Relaxed structures from a DFT study of an adlayer of atomic Co on Si-terminated CoSi2(111)

They can include metastable forms and reference structures, such as a clean host or a free molecule. Learned potentials proposed many of the starting structures, and made any amorphous part.

A slab (Co62Si72, net moment 33.3 μB), relaxed in rev-vdW-DF2 with the first 54 atoms held:
134
Lattice="11.3475 0 0 -5.6737 9.8272 0 0 0 27.5" pbc="T T F"
Si 0 2.184 6
Si 3.783 2.184 6
Si 7.565 2.184 6
Si -1.891 5.46 6
Si 1.891 5.46 6
Si 5.674 5.46 6
Si -3.782 8.735 6
Si 0 8.735 6
Si 3.783 8.735 6
Co 1.891 1.092 6.772
Co 5.674 1.092 6.772
Co 9.456 1.092 6.772
Co 0 4.368 6.772
Co 3.783 4.368 6.772
Co 7.565 4.368 6.772
Co -1.891 7.643 6.772
Co 1.891 7.643 6.772
Co 5.674 7.643 6.772
Si 0 0 7.544
Si 3.783 0 7.544
Si 7.565 0 7.544
Si -1.891 3.276 7.544
Si 1.891 3.276 7.544
Si 5.674 3.276 7.544
Si -3.783 6.552 7.544
Si 0 6.552 7.544
Si 3.783 6.552 7.544
Si 1.891 1.092 9.088
Si 5.674 1.092 9.088
Si 9.456 1.092 9.088
Si 0 4.368 9.088
Si 3.783 4.368 9.088
Si 7.565 4.368 9.088
Si -1.891 7.643 9.088
Si 1.891 7.643 9.088
Si 5.674 7.643 9.088
Co 0 0 9.861
Co 3.783 0 9.861
Co 7.565 0 9.861
Co -1.891 3.276 9.861
Co 1.891 3.276 9.861
Co 5.674 3.276 9.861
Co -3.783 6.552 9.861
Co 0 6.552 9.861
Co 3.783 6.552 9.861
Si 0 2.184 10.633
Si 3.783 2.184 10.633
Si 7.565 2.184 10.633
Si -1.891 5.46 10.633
Si 1.891 5.46 10.633
Si 5.674 5.46 10.633
Si -3.782 8.735 10.633
Si 0 8.735 10.633
Si 3.783 8.735 10.633
Si -1.874 3.26 12.182
Si 1.909 3.266 12.178
Si 5.696 3.273 12.177
Si -3.75 6.528 12.178
Si 0.012 6.538 12.181
Si 3.804 6.533 12.185
Si -5.646 9.819 12.176
Si -1.879 9.818 12.174
Si 1.91 9.819 12.178
Co 3.8 2.18 12.927
Co -3.762 8.714 12.944
Co 0.004 8.733 12.939
Co 3.811 8.73 12.94
Co 0.028 2.175 12.953
Co 7.565 2.173 12.966
Co -1.865 5.439 12.979
Co 1.892 5.441 12.951
Co 5.707 5.45 12.966
Si 1.91 1.084 13.738
Si 9.475 1.103 13.717
Si 3.794 4.366 13.728
Si 1.899 7.637 13.694
Si 5.67 1.086 13.757
Si 0.012 4.343 13.779
Si 7.593 4.353 13.772
Si -1.873 7.622 13.755
Si 5.694 7.634 13.75
Si 0.062 2.161 15.239
Si 3.791 2.195 15.179
Si 7.525 2.177 15.22
Si 1.876 5.42 15.232
Si 5.736 5.444 15.219
Si -1.873 5.462 15.242
Si -3.735 8.712 15.176
Si -0.043 8.748 15.192
Si 3.826 8.76 15.174
Co 9.469 1.127 16.023
Co 3.806 4.363 16.035
Co 1.882 7.663 15.978
Co 1.984 1.06 16.064
Co 5.589 1.067 16.108
Co 0.006 4.291 16.148
Co 7.614 4.332 16.126
Co -1.853 7.636 16.1
Co 5.678 7.634 16.074
Si 3.727 6.551 16.688
Si 7.556 0.001 16.812
Si 0.001 0.165 16.892
Si 5.727 3.238 17.023
Si 1.82 3.313 16.997
Si -3.706 6.48 16.967
Si 0.137 6.507 16.965
Si -1.811 3.169 17.293
Co -3.848 8.721 17.44
Co 7.628 2.114 17.535
Co 3.716 2.288 17.543
Co 3.77 8.756 17.491
Si 3.769 0.018 17.607
Co -1.755 5.384 17.551
Co 5.63 5.45 17.556
Co 0.063 8.69 17.556
Co 3.323 4.948 18.386
Co 2.125 7.147 18.398
Co 9.882 1.097 18.507
Co 1.558 1.168 18.515
Co 0.06 2.938 18.565
Co 7.466 4.48 18.623
Co 0.97 5.02 18.554
Co -2.036 7.556 18.605
Co 5.712 1.196 18.652
Co 4.486 6.998 18.922
Co 6.945 6.943 19.098
Co 5.716 9.053 19.057
Co 1.898 9.557 19.058
Co 5.113 3.511 19.201
Co 0.036 6.991 19.386
Co 2.349 3.2 19.456
Co 3.649 1.335 19.756
Co -3.299 9.113 19.756
Co -0.746 9.155 19.792

A slab (Co62Si72, net moment 33.6 μB), relaxed in rev-vdW-DF2 with the first 54 atoms held:
134
Lattice="11.3475 0 0 -5.6737 9.8272 0 0 0 27.5" pbc="T T F"
Si 0 2.184 6
Si 3.783 2.184 6
Si 7.565 2.184 6
Si -1.891 5.46 6
Si 1.891 5.46 6
Si 5.674 5.46 6
Si -3.782 8.735 6
Si 0 8.735 6
Si 3.783 8.735 6
Co 1.891 1.092 6.772
Co 5.674 1.092 6.772
Co 9.456 1.092 6.772
Co 0 4.368 6.772
Co 3.783 4.368 6.772
Co 7.565 4.368 6.772
Co -1.891 7.643 6.772
Co 1.891 7.643 6.772
Co 5.674 7.643 6.772
Si 0 0 7.544
Si 3.783 0 7.544
Si 7.565 0 7.544
Si -1.891 3.276 7.544
Si 1.891 3.276 7.544
Si 5.674 3.276 7.544
Si -3.783 6.552 7.544
Si 0 6.552 7.544
Si 3.783 6.552 7.544
Si 1.891 1.092 9.088
Si 5.674 1.092 9.088
Si 9.456 1.092 9.088
Si 0 4.368 9.088
Si 3.783 4.368 9.088
Si 7.565 4.368 9.088
Si -1.891 7.643 9.088
Si 1.891 7.643 9.088
Si 5.674 7.643 9.088
Co 0 0 9.861
Co 3.783 0 9.861
Co 7.565 0 9.861
Co -1.891 3.276 9.861
Co 1.891 3.276 9.861
Co 5.674 3.276 9.861
Co -3.783 6.552 9.861
Co 0 6.552 9.861
Co 3.783 6.552 9.861
Si 0 2.184 10.633
Si 3.783 2.184 10.633
Si 7.565 2.184 10.633
Si -1.891 5.46 10.633
Si 1.891 5.46 10.633
Si 5.674 5.46 10.633
Si -3.782 8.735 10.633
Si 0 8.735 10.633
Si 3.783 8.735 10.633
Si -1.88 3.257 12.182
Si 1.906 3.263 12.181
Si 5.703 3.269 12.184
Si -3.757 6.533 12.178
Si 0.018 6.532 12.181
Si 3.803 6.537 12.191
Si -5.655 9.821 12.178
Si -1.863 9.818 12.172
Si 1.922 9.818 12.184
Co 3.808 2.175 12.931
Co -3.759 8.726 12.924
Co 0.024 8.728 12.931
Co 0.009 2.173 12.958
Co 7.574 2.167 12.973
Co -1.876 5.439 12.958
Co 1.898 5.441 12.954
Co 5.702 5.452 12.957
Co 3.809 8.731 12.956
Si 1.904 1.104 13.728
Si 3.798 4.363 13.731
Si -1.859 7.62 13.728
Si 1.911 7.632 13.731
Si 5.685 1.081 13.76
Si 9.465 1.091 13.762
Si 7.583 4.348 13.762
Si 0.006 4.351 13.766
Si 5.691 7.635 13.752
Si -3.713 8.756 15.112
Si 0.028 2.163 15.23
Si 3.781 2.172 15.18
Si 1.88 5.432 15.243
Si 5.713 5.447 15.23
Si -1.877 5.463 15.229
Si 0.005 8.709 15.181
Si 3.808 8.744 15.229
Si 7.559 2.158 15.267
Co 3.821 4.362 16.033
Co 1.922 7.648 16.032
Co 5.606 1.033 16.101
Co 1.924 1.137 16.055
Co 9.478 1.094 16.094
Co -0.038 4.325 16.103
Co 7.597 4.352 16.093
Co -1.82 7.614 16.055
Co 5.675 7.624 16.083
Si 3.786 6.535 16.832
Si 7.57 0.121 16.934
Si 5.799 3.191 16.935
Si 1.86 3.338 16.939
Si 0.055 6.465 16.937
Si 7.579 6.524 16.966
Si -5.673 9.824 16.967
Si 9.294 3.162 17.309
Co -3.692 8.767 17.267
Co 3.795 2.288 17.515
Co 0.11 8.665 17.515
Si 3.89 0.045 17.61
Co -0.056 2.204 17.584
Co -1.884 5.372 17.584
Co 5.655 5.401 17.669
Co 3.739 8.719 17.671
Co 3.207 4.792 18.365
Co 1.986 6.904 18.366
Co 8.74 1.264 18.544
Co 7.375 3.63 18.544
Co 0.748 4.782 18.462
Co 1.773 0.971 18.571
Co 6.162 1.356 18.587
Co -2.041 7.573 18.57
Co 5.992 7.802 18.63
Co 10.933 0.15 19.194
Co 5.024 3.49 19.228
Co 7.508 6.08 19.192
Co 1.764 9.13 19.227
Co 4.129 6.739 19.266
Co 2.154 3.034 19.369
Co -0.064 6.871 19.369
Co 3.868 1.355 19.693
Co -3.477 8.894 19.75
Co -0.662 9.194 19.693
